Relaxed structures from a DFT study of SiCl2 adsorbed on Si-terminated ZrSi2(021) (axes c < a < b)

They can include metastable forms and reference structures, such as a clean host or a free molecule. Learned potentials proposed many of the starting structures, and made any amorphous part.

A slab (Cl2Si37Zr18), relaxed in rev-vdW-DF2 with the first 30 atoms held:
57
Lattice="9.9472 0 0 -3.7619 9.2084 0 0 0 25" pbc="T T F"
Si 2.498 0.55 6
Si 4.559 3.619 6
Si 6.621 6.689 6
Si 7.399 1.712 6.352
Si -0.487 4.781 6.352
Si 1.575 7.851 6.352
Zr 9.669 0.187 7.045
Zr 1.783 3.256 7.045
Zr 3.845 6.326 7.045
Zr 4.782 1.242 7.301
Zr 6.844 4.311 7.301
Zr -1.041 7.381 7.301
Si -0.833 2.787 7.994
Si 1.229 5.856 7.994
Si 3.291 8.926 7.994
Si 2.007 0.879 8.345
Si 4.068 3.949 8.345
Si 6.13 7.018 8.345
Si 5.917 2.707 9.291
Si -1.969 5.777 9.291
Si 0.093 8.846 9.291
Si 8.756 0.8 9.642
Si 0.871 3.869 9.642
Si 2.932 6.939 9.642
Zr 3.141 2.345 10.335
Zr 5.202 5.414 10.335
Zr -2.683 8.484 10.335
Zr 6.14 0.33 10.591
Zr 8.202 3.4 10.591
Zr 0.316 6.469 10.591
Si 0.523 1.877 11.301
Si 2.572 4.948 11.272
Si 4.621 8.015 11.262
Si 7.441 6.116 11.65
Si 3.345 0.004 11.672
Si 5.39 3.053 11.674
Si 7.233 1.829 12.575
Si -0.677 4.902 12.585
Si 1.383 7.983 12.639
Si 4.308 6.041 12.95
Si 2.294 2.959 13.023
Si -3.59 9.043 12.98
Zr 6.604 4.474 13.645
Zr -1.283 7.521 13.601
Zr 4.585 1.434 13.69
Zr 1.663 5.553 13.831
Zr -0.41 2.517 13.863
Zr 3.725 8.638 13.882
Si 1.723 0.959 14.446
Si 3.919 4.184 14.512
Si 5.915 7.125 14.523
Si 7.059 1.972 14.908
Si -0.859 5.05 14.928
Si 1.213 7.999 15.022
Si -0.738 8.998 16.028
Cl 4.092 1.623 16.54
Cl -1.362 8.302 17.885

A slab (Cl2Si37Zr18), relaxed in rev-vdW-DF2 with the first 30 atoms held:
57
Lattice="9.9472 0 0 -3.7619 9.2084 0 0 0 25" pbc="T T F"
Si 2.498 0.55 6
Si 4.559 3.619 6
Si 6.621 6.689 6
Si 7.399 1.712 6.352
Si -0.487 4.781 6.352
Si 1.575 7.851 6.352
Zr 9.669 0.187 7.045
Zr 1.783 3.256 7.045
Zr 3.845 6.326 7.045
Zr 4.782 1.242 7.301
Zr 6.844 4.311 7.301
Zr -1.041 7.381 7.301
Si -0.833 2.787 7.994
Si 1.229 5.856 7.994
Si 3.291 8.926 7.994
Si 2.007 0.879 8.345
Si 4.068 3.949 8.345
Si 6.13 7.018 8.345
Si 5.917 2.707 9.291
Si -1.969 5.777 9.291
Si 0.093 8.846 9.291
Si 8.756 0.8 9.642
Si 0.871 3.869 9.642
Si 2.932 6.939 9.642
Zr 3.141 2.345 10.335
Zr 5.202 5.414 10.335
Zr -2.683 8.484 10.335
Zr 6.14 0.33 10.591
Zr 8.202 3.4 10.591
Zr 0.316 6.469 10.591
Si 0.517 1.884 11.252
Si 2.575 4.951 11.269
Si 4.63 8.021 11.296
Si 5.408 3.037 11.664
Si -2.483 6.131 11.652
Si -0.419 9.188 11.656
Si -0.664 4.915 12.588
Si 1.415 7.965 12.593
Si 7.244 1.81 12.658
Si 2.271 2.951 13
Si 4.277 5.99 12.989
Si -3.584 9.109 12.982
Zr 4.521 1.372 13.64
Zr 6.617 4.485 13.609
Zr -1.262 7.537 13.646
Zr -0.357 2.518 13.822
Zr 1.656 5.56 13.856
Zr 3.744 8.612 13.935
Si 6.009 7.074 14.339
Si 1.836 0.996 14.476
Si 3.864 4.082 14.543
Si -0.856 5.016 14.938
Si 1.191 8.084 14.933
Si 6.781 2.118 15.011
Si 8.77 1.636 16.211
Cl 4.566 8.762 16.649
Cl 8.835 2.488 18.103

A slab (Cl2Si37Zr18), relaxed in rev-vdW-DF2 with the first 30 atoms held:
57
Lattice="9.9472 0 0 -3.7619 9.2084 0 0 0 25" pbc="T T F"
Si 2.498 0.55 6
Si 4.559 3.619 6
Si 6.621 6.689 6
Si 7.399 1.712 6.352
Si -0.487 4.781 6.352
Si 1.575 7.851 6.352
Zr 9.669 0.187 7.045
Zr 1.783 3.256 7.045
Zr 3.845 6.326 7.045
Zr 4.782 1.242 7.301
Zr 6.844 4.311 7.301
Zr -1.041 7.381 7.301
Si -0.833 2.787 7.994
Si 1.229 5.856 7.994
Si 3.291 8.926 7.994
Si 2.007 0.879 8.345
Si 4.068 3.949 8.345
Si 6.13 7.018 8.345
Si 5.917 2.707 9.291
Si -1.969 5.777 9.291
Si 0.093 8.846 9.291
Si 8.756 0.8 9.642
Si 0.871 3.869 9.642
Si 2.932 6.939 9.642
Zr 3.141 2.345 10.335
Zr 5.202 5.414 10.335
Zr -2.683 8.484 10.335
Zr 6.14 0.33 10.591
Zr 8.202 3.4 10.591
Zr 0.316 6.469 10.591
Si 0.511 1.885 11.28
Si 2.572 4.953 11.28
Si 4.632 8.024 11.294
Si 5.418 3.05 11.651
Si -2.485 6.124 11.666
Si -0.412 9.178 11.651
Si 7.241 1.83 12.586
Si -0.654 4.894 12.568
Si 1.406 7.952 12.585
Si 2.255 2.94 12.926
Si 4.324 6.05 13.016
Si -3.604 9.056 13.016
Zr 4.597 1.366 13.602
Zr 6.616 4.467 13.657
Zr -1.271 7.533 13.657
Zr -0.391 2.513 13.832
Zr 1.649 5.551 13.832
Zr 3.718 8.638 13.888
Si 1.91 1.036 14.481
Si 3.887 3.978 14.481
Si 5.936 7.149 14.569
Si 7.041 1.98 14.925
Si -0.855 5.029 14.897
Si 1.192 8.08 14.925
Si 2.802 2.572 16.092
Cl 4.23 1.609 17.304
Cl 1.517 3.438 17.497

A slab (Cl2Si37Zr18), relaxed in rev-vdW-DF2 with the first 30 atoms held:
57
Lattice="9.9472 0 0 -3.7619 9.2084 0 0 0 25" pbc="T T F"
Si 2.498 0.55 6
Si 4.559 3.619 6
Si 6.621 6.689 6
Si 7.399 1.712 6.352
Si -0.487 4.781 6.352
Si 1.575 7.851 6.352
Zr 9.669 0.187 7.045
Zr 1.783 3.256 7.045
Zr 3.845 6.326 7.045
Zr 4.782 1.242 7.301
Zr 6.844 4.311 7.301
Zr -1.041 7.381 7.301
Si -0.833 2.787 7.994
Si 1.229 5.856 7.994
Si 3.291 8.926 7.994
Si 2.007 0.879 8.345
Si 4.068 3.949 8.345
Si 6.13 7.018 8.345
Si 5.917 2.707 9.291
Si -1.969 5.777 9.291
Si 0.093 8.846 9.291
Si 8.756 0.8 9.642
Si 0.871 3.869 9.642
Si 2.932 6.939 9.642
Zr 3.141 2.345 10.335
Zr 5.202 5.414 10.335
Zr -2.683 8.484 10.335
Zr 6.14 0.33 10.591
Zr 8.202 3.4 10.591
Zr 0.316 6.469 10.591
Si 0.511 1.884 11.262
Si 2.576 4.954 11.277
Si 4.635 8.02 11.277
Si 5.397 3.058 11.661
Si -2.49 6.126 11.661
Si -0.408 9.183 11.658
Si 7.213 1.825 12.593
Si -0.662 4.91 12.593
Si 1.414 7.959 12.595
Si 2.259 2.923 13.034
Si 4.319 6.008 12.978
Si -3.551 9.081 13.034
Zr 4.584 1.386 13.646
Zr 6.622 4.461 13.644
Zr -1.249 7.51 13.646
Zr -0.422 2.511 13.837
Zr 1.676 5.551 13.873
Zr 3.742 8.627 13.872
Si 1.921 0.938 14.496
Si 3.908 4.1 14.514
Si 5.93 7.11 14.515
Si 7.029 1.969 14.936
Si -0.865 5.026 14.936
Si 1.208 8.098 14.93
Si 0.553 1.857 16.289
Cl -0.09 0.305 17.527
Cl 1.744 3.043 17.524
